Relaxed point defects in Nb2Ti3Ge3 (C2/m)

Each is one defect in a periodic cell, named by the atoms that it adds and removes. Nearby atoms may have rearranged, and its site needn't be the most stable one. Unless it was free, the lattice is the bulk crystal's, which may come from another functional.

One interstitial He atom (Ge6HeNb4Ti6), relaxed in r2SCAN with the lattice free:
17
Lattice="0.0102 0 -5.284 7.6932 0 -0.0171 -11.5398 -6.5805 0.0256" pbc="T T T"
Nb -9.441 -6.551 -4.126
Ti -4.856 -4.803 -4.131
Ti -1.009 -1.719 -4.14
Ge -6.761 -6.551 -3.98
Ge -2.377 -4.011 -4.01
Ge 1.469 -2.51 -4.018
He -3.906 -6.551 -3.941
Ti 0.005 -4.359 -2.739
Ti 3.851 -2.163 -2.748
Ge -8.578 -6.551 -1.462
Ge -5.338 -3.973 -1.452
Ge -1.491 -2.549 -1.461
Ti 0.943 -1.596 -1.354
Nb -5.821 -6.551 -1.325
Ti -2.904 -4.925 -1.345
Nb -0.003 -4.364 -0.093
Nb 3.844 -2.158 -0.101
